Relaxed structures: R-3m BaTiF6(11-20) on I-42d CuGaS2(101)

2 cells of BaTiF6(11-20) on 2 of CuGaS2(101), with [1-102] along [11-1]; the film is strained by +1.6% and +0.7% in the plane and −0.3% along its normal. The learned potential PET-MAD placed the film on the substrate, for up to three pairs of terminations. DFT then relaxed up to 6 Å on each side of the interface, with the rest of the substrate held and the rest of the film rigid, and the same atoms of each slab alone.

The interface (10 Ba, 20 Cu, 60 F, 20 Ga, 40 S and 10 Ti atoms), relaxed in r2SCAN+rVV10:
160
Lattice="-2.6528 5.8653 0 -7.9583 -5.8653 0 0 0 56" pbc="T T F"
S -6.952 1.563 7.022
S -1.647 1.563 7.022
Cu -8.031 -5.598 7.577
Cu -5.378 0.267 7.577
Cu -8.263 -3.011 8.229
Cu -5.611 2.854 8.229
S -9.19 -0.915 8.528
S -3.884 -0.915 8.528
Ga -7.873 0.956 8.98
Ga -2.568 0.956 8.98
S -6.598 -3.18 9.685
S -3.945 2.685 9.685
Ga -5.313 -1.379 10.274
Ga -2.66 4.486 10.274
S -6.64 0.38 10.859
S -1.335 0.38 10.859
Cu -7.958 -3.727 11.436
Cu -5.305 2.138 11.436
S -9.282 -1.967 12.036
S -3.977 -1.967 12.036
Cu -7.958 -0.2 12.627
Cu -2.653 -0.2 12.627
S -6.632 -4.301 13.216
S -3.979 1.565 13.216
Ga -5.306 -2.533 13.81
Ga -2.653 3.332 13.81
S -6.634 -0.767 14.402
S -1.329 -0.767 14.402
Ga -7.958 -4.866 14.993
Ga -5.306 0.999 14.993
S -6.632 2.767 15.587
S -1.326 2.767 15.587
Cu -7.958 -1.333 16.176
Cu -2.653 -1.333 16.176
S -9.282 0.433 16.767
S -3.977 0.433 16.767
Cu -5.306 -3.666 17.359
Cu -2.653 2.199 17.359
S -6.632 -1.901 17.948
S -3.979 3.964 17.948
Ga -5.306 -0.134 18.542
Ga -2.653 5.732 18.542
S -6.634 1.633 19.133
S -1.329 1.633 19.133
Ga -7.958 -2.466 19.725
Ga -5.306 3.399 19.725
S -9.285 -0.699 20.319
S -3.979 -0.699 20.319
Cu -7.958 1.066 20.908
Cu -2.653 1.066 20.908
S -6.629 -3.033 21.499
S -3.977 2.832 21.499
Cu -5.306 -1.267 22.091
Cu -2.653 4.599 22.091
S -6.632 0.499 22.68
S -1.326 0.499 22.68
Ga -7.958 -3.599 23.274
Ga -5.306 2.266 23.274
S -9.287 -1.833 23.865
S -3.982 -1.833 23.865
Ga -7.955 -0.069 24.446
Ga -2.622 -0.083 24.482
S -3.94 1.695 25.03
S -6.643 -4.183 25.066
Cu -5.293 -2.423 25.666
Cu -2.629 3.463 25.678
S -6.626 -0.632 26.192
S -1.308 -0.637 26.274
Cu -5.165 1.018 26.829
Cu -7.9 -4.761 26.929
S -6.443 2.861 27.285
S -1.305 2.875 27.457
Ga -7.932 -1.182 28.007
Ga -2.652 -1.134 28.094
Ga -5.633 -3.427 28.434
S -4.009 0.555 28.726
S -9.275 0.49 28.754
Ga -2.805 2.408 29.11
S -6.435 -1.757 29.537
S -4.005 4.135 29.839
F -1.952 2.119 30.908
F -7.464 -3.367 31.769
F -3.834 -0.194 31.819
F -6.676 -0.372 31.86
F -9.492 -1.616 32.51
Ti -1.115 2.441 32.634
F -0.807 0.582 32.837
F -4.883 -2.247 32.893
Ti -5.225 -0.391 32.981
Ba -4.649 4.024 33.043
Ba -8.512 0.971 33.115
F -5.563 1.465 33.09
F -2.708 2.235 33.614
F -8.083 -3.17 34.202
F -6.518 -0.691 34.352
F -3.913 -0.267 34.362
F -9.179 -0.309 35.346
F -5.24 -3.617 35.373
F -1.268 -0.65 35.368
F -5.161 2.718 35.413
F -8.243 -4.53 36.639
Ba -7.2 -1.956 36.613
F -6.117 0.639 36.645
Ba -3.236 0.975 36.625
F -2.188 3.535 36.575
F -4.312 -1.595 36.683
Ti -6.532 2.457 36.665
Ti -2.562 5.373 36.66
F -5.201 -3.649 37.957
F -1.222 -0.716 37.957
F -9.188 -0.28 37.953
F -5.209 2.653 37.953
F -7.868 -3.216 39.005
F -6.529 -0.722 39.009
F -3.888 -0.283 39.005
F -2.55 2.211 39.009
F -4.772 -2.327 40.314
F -9.619 -1.608 40.309
Ti -5.207 -0.501 40.312
F -0.793 0.606 40.314
Ba -8.52 0.967 40.31
F -5.64 1.325 40.309
Ti -1.228 2.432 40.312
Ba -4.541 3.9 40.31
F -7.862 -3.213 41.614
F -6.527 -0.716 41.618
F -3.883 -0.28 41.614
F -2.548 2.217 41.618
F -5.203 -3.655 42.67
F -1.224 -0.722 42.67
F -9.194 -0.283 42.666
F -5.215 2.649 42.666
F -8.293 -4.541 43.971
Ba -7.194 -1.966 43.971
F -4.314 -1.608 43.971
F -6.099 0.605 43.975
Ba -3.214 0.967 43.971
Ti -6.533 2.432 43.973
F -2.12 3.538 43.975
Ti -2.554 5.364 43.973
F -9.167 -0.267 45.246
F -5.188 2.666 45.246
F -5.223 -3.66 45.251
F -1.244 -0.727 45.251
F -7.874 -3.262 46.374
F -6.522 -0.671 46.375
F -3.895 -0.329 46.374
F -2.543 2.262 46.375
Ba -8.519 0.966 47.538
Ba -4.54 3.898 47.538
F -4.924 -2.371 47.731
F -9.472 -1.559 47.723
Ti -5.208 -0.5 47.746
F -0.945 0.561 47.731
F -5.493 1.373 47.723
Ti -1.228 2.433 47.746
F -7.79 -3.392 48.934
F -6.604 -0.534 48.936
F -3.811 -0.46 48.934
F -2.625 2.399 48.936

The strained slab of R-3m BaTiF6(11-20) alone (10 Ba, 60 F and 10 Ti atoms), relaxed in r2SCAN+rVV10:
80
Lattice="-2.6528 5.8653 0 -7.9583 -5.8653 0 0 0 30.72" pbc="T T F"
F -6.568 -0.523 6.739
F -3.757 -0.462 6.747
F -2.6 2.413 6.749
F -7.738 -3.396 6.756
Ti -5.166 -0.5 7.92
F -0.925 0.565 7.941
Ti -1.19 2.436 7.925
F -4.894 -2.374 7.951
F -9.415 -1.556 7.979
F -5.439 1.373 7.963
Ba -8.482 0.972 8.177
Ba -4.501 3.897 8.167
F -7.836 -3.27 9.302
F -6.488 -0.669 9.29
F -3.854 -0.348 9.301
F -2.513 2.276 9.295
F -5.191 -3.637 10.443
F -1.209 -0.715 10.442
F -9.125 -0.282 10.444
F -5.148 2.655 10.443
Ba -7.157 -1.963 11.646
Ba -3.176 0.969 11.636
F -8.238 -4.545 11.715
F -4.257 -1.61 11.707
F -6.086 0.617 11.7
Ti -6.495 2.437 11.742
F -2.104 3.549 11.699
Ti -2.516 5.367 11.742
F -5.162 -3.65 13.026
F -1.183 -0.717 13.026
F -9.149 -0.281 13.021
F -5.17 2.651 13.021
F -7.828 -3.217 14.073
F -6.49 -0.723 14.078
F -3.849 -0.285 14.073
F -2.511 2.21 14.078
F -4.733 -2.329 15.383
F -9.58 -1.609 15.378
Ti -5.168 -0.502 15.381
F -0.754 0.604 15.383
Ba -8.481 0.966 15.378
F -5.601 1.323 15.378
Ti -1.189 2.43 15.381
Ba -4.502 3.899 15.378
F -7.823 -3.214 16.683
F -6.488 -0.717 16.687
F -3.844 -0.281 16.683
F -2.509 2.215 16.687
F -5.163 -3.656 17.739
F -1.184 -0.723 17.739
F -9.155 -0.285 17.735
F -5.176 2.648 17.735
F -8.254 -4.542 19.039
Ba -7.154 -1.967 19.04
F -4.274 -1.609 19.039
F -6.06 0.604 19.044
Ba -3.175 0.966 19.04
Ti -6.494 2.43 19.042
F -2.081 3.537 19.044
Ti -2.515 5.363 19.042
F -5.184 -3.661 20.319
F -1.205 -0.728 20.319
F -9.128 -0.268 20.314
F -5.149 2.664 20.314
F -7.835 -3.263 21.443
F -6.483 -0.672 21.444
F -3.855 -0.331 21.443
F -2.504 2.261 21.444
Ba -8.48 0.964 22.607
Ba -4.501 3.897 22.607
F -4.885 -2.373 22.8
F -9.433 -1.561 22.792
Ti -5.168 -0.501 22.815
F -0.905 0.56 22.8
F -5.454 1.372 22.792
Ti -1.189 2.432 22.815
F -7.751 -3.393 24.003
F -6.565 -0.535 24.004
F -3.772 -0.461 24.003
F -2.586 2.397 24.004

The interface (10 Ba, 20 Cu, 60 F, 20 Ga, 40 S and 10 Ti atoms), relaxed in r2SCAN+rVV10:
160
Lattice="-2.6528 5.8653 0 -7.9583 -5.8653 0 0 0 56" pbc="T T F"
S -9.284 -0.834 7.001
S -3.979 -0.834 7.001
S -6.692 -3.13 7.988
S -4.04 2.735 7.988
Ga -8.339 0.771 8.127
Ga -3.034 0.771 8.127
Ga -5.313 -1.472 8.681
Ga -2.661 4.394 8.681
S -6.557 0.371 9.409
S -1.252 0.371 9.409
Cu -7.859 -3.69 9.869
Cu -5.207 2.175 9.869
S -9.297 -1.992 10.511
S -3.992 -1.992 10.511
Cu -7.992 -0.219 11.092
Cu -2.686 -0.22 11.092
S -6.631 -4.296 11.704
S -3.979 1.569 11.704
Ga -5.306 -2.533 12.293
Ga -2.653 3.332 12.293
S -6.634 -0.767 12.884
S -1.329 -0.767 12.884
Ga -7.958 -4.866 13.476
Ga -5.306 0.999 13.476
S -6.632 2.767 14.07
S -1.326 2.767 14.07
Cu -7.958 -1.333 14.659
Cu -2.653 -1.333 14.659
S -9.282 0.433 15.25
S -3.977 0.433 15.25
Cu -5.306 -3.666 15.842
Cu -2.653 2.199 15.842
S -6.632 -1.901 16.431
S -3.979 3.964 16.431
Ga -5.306 -0.134 17.025
Ga -2.653 5.732 17.025
S -6.634 1.633 17.616
S -1.329 1.633 17.616
Ga -7.958 -2.466 18.208
Ga -5.306 3.399 18.208
S -9.285 -0.699 18.801
S -3.979 -0.699 18.801
Cu -7.958 1.066 19.391
Cu -2.653 1.066 19.391
S -6.629 -3.033 19.982
S -3.977 2.832 19.982
Cu -5.306 -1.267 20.574
Cu -2.653 4.599 20.574
S -6.632 0.499 21.163
S -1.326 0.499 21.163
Ga -7.958 -3.599 21.757
Ga -5.306 2.266 21.757
S -9.287 -1.833 22.348
S -3.982 -1.833 22.348
Ga -7.958 -0.067 22.94
Ga -2.653 -0.067 22.94
S -6.632 -4.165 23.533
S -3.979 1.701 23.533
Cu -5.306 -2.4 24.123
Cu -2.653 3.466 24.123
S -6.614 -0.627 24.701
S -1.328 -0.633 24.719
Cu -7.963 -4.732 25.3
Cu -5.287 1.13 25.326
S -6.629 2.895 25.893
S -1.32 2.903 25.879
Ga -7.948 -1.209 26.464
Ga -2.646 -1.222 26.5
S -9.225 0.603 27.024
S -3.954 0.57 27.093
Ga -5.258 -3.494 27.733
Ga -2.509 2.266 27.748
S -3.854 4.107 28.243
S -6.583 -1.669 28.255
Cu -0.226 0.306 28.462
Cu -5.598 0.386 28.579
Cu -5.35 2.974 29.248
Cu -7.967 -2.851 29.391
S -1.564 1.577 29.642
S -7 1.735 29.692
F -7.504 -2.483 31.614
F -3.522 0.4 31.701
F -2.353 3.45 31.824
F -6.252 0.057 31.91
F -5.209 2.267 32.79
Ti -8.834 -2.429 32.934
F -9.024 -0.554 32.891
F -8.609 -4.298 32.975
Ti -4.831 0.424 32.982
Ba -5.447 -3.924 33.093
Ba -1.57 -0.989 33.14
F -4.411 -1.421 33.18
F -7.424 -2.258 34.195
F -3.462 0.773 34.262
F -2.118 3.338 34.349
F -6.096 0.368 34.404
F -0.878 0.206 35.429
F -8.801 0.649 35.387
F -4.822 3.547 35.378
F -4.868 -2.772 35.457
F -7.886 -3.578 36.634
Ba -6.808 -1.002 36.639
F -3.895 -0.663 36.615
Ti -7.474 -5.4 36.703
Ti -3.497 -2.486 36.707
F -9.703 -1.349 36.734
Ba -2.826 1.94 36.651
F -5.709 1.572 36.758
F -4.823 -2.657 37.995
F -0.844 0.276 37.995
F -8.81 0.712 37.991
F -4.831 3.645 37.991
F -7.489 -2.224 39.043
F -6.151 0.27 39.047
F -3.51 0.709 39.043
F -2.171 3.203 39.047
Ba -5.489 -3.906 40.348
Ba -1.51 -0.974 40.348
F -9.241 -0.616 40.348
F -5.261 2.317 40.348
F -8.373 -4.268 40.353
Ti -8.808 -2.442 40.35
F -4.394 -1.335 40.353
Ti -4.828 0.491 40.35
F -7.483 -2.221 41.652
F -6.149 0.276 41.657
F -3.504 0.712 41.652
F -2.17 3.209 41.657
F -4.824 -2.663 42.709
F -0.845 0.27 42.709
F -8.815 0.709 42.704
F -4.836 3.641 42.704
Ti -7.481 -5.375 44.012
F -7.914 -3.549 44.009
Ti -3.502 -2.442 44.012
F -9.7 -1.335 44.014
Ba -6.815 -0.973 44.009
F -3.935 -0.616 44.009
F -5.72 1.597 44.014
Ba -2.836 1.959 44.009
F -4.845 -2.668 45.289
F -0.866 0.265 45.289
F -8.789 0.725 45.284
F -4.81 3.658 45.284
F -7.495 -2.27 46.412
F -6.144 0.321 46.414
F -3.516 0.663 46.412
F -2.165 3.254 46.414
Ba -5.488 -3.908 47.577
Ba -1.509 -0.975 47.577
F -8.524 -4.312 47.769
Ti -8.808 -2.44 47.785
F -4.545 -1.379 47.769
F -9.094 -0.567 47.762
Ti -4.829 0.492 47.785
F -5.114 2.365 47.762
F -7.412 -2.4 48.973
F -6.226 0.458 48.974
F -3.433 0.532 48.973
F -2.246 3.391 48.974
